Relaxed crystal structures

Ba2Zn (I4/mmm), relaxed in r2SCAN:
{"group": "I4/mmm", "cell": {"a": 4.148, "c": 15.245}, "sites": [["Zn", "2a", 0, 0, 0], ["Ba", "4e", 0, 0, 0.3751]]}

Ba2Cd (I4/mmm), relaxed in r2SCAN:
{"group": "I4/mmm", "cell": {"a": 4.286, "c": 15.48}, "sites": [["Cd", "2a", 0, 0, 0], ["Ba", "4e", 0, 0, 0.3708]]}

BaCa2 (I4/mmm), relaxed in r2SCAN:
{"group": "I4/mmm", "cell": {"a": 4.136, "c": 17.681}, "sites": [["Ba", "2a", 0, 0, 0], ["Ca", "4e", 0, 0, 0.3238]]}

BaSrCa2 (P4/mmm), relaxed in r2SCAN:
{"group": "P4/mmm", "cell": {"a": 4.175, "c": 11.925}, "sites": [["Ba", "1a", 0, 0, 0], ["Sr", "1b", 0, 0, 0.5], ["Ca", "2h", 0.5, 0.5, 0.2598]]}

BaCa (P4/mmm), relaxed in r2SCAN:
{"group": "P4/mmm", "cell": {"a": 4.345, "c": 5.773}, "sites": [["Ba", "1a", 0, 0, 0], ["Ca", "1d", 0.5, 0.5, 0.5]]}

BaSrCa2 (P4mm), relaxed in r2SCAN:
{"group": "P4mm", "cell": {"a": 4.186, "c": 11.868}, "sites": [["Ba", "1a", 0, 0, 0], ["Sr", "1b", 0.5, 0.5, 0.2865], ["Ca", "1a", 0, 0, 0.5268], ["Ca", "1b", 0.5, 0.5, 0.7403]]}

BaCa3 (P4/mmm), relaxed in r2SCAN:
{"group": "P4/mmm", "cell": {"a": 4.067, "c": 11.72}, "sites": [["Ba", "1a", 0, 0, 0], ["Ca", "1b", 0, 0, 0.5], ["Ca", "2h", 0.5, 0.5, 0.2726]]}
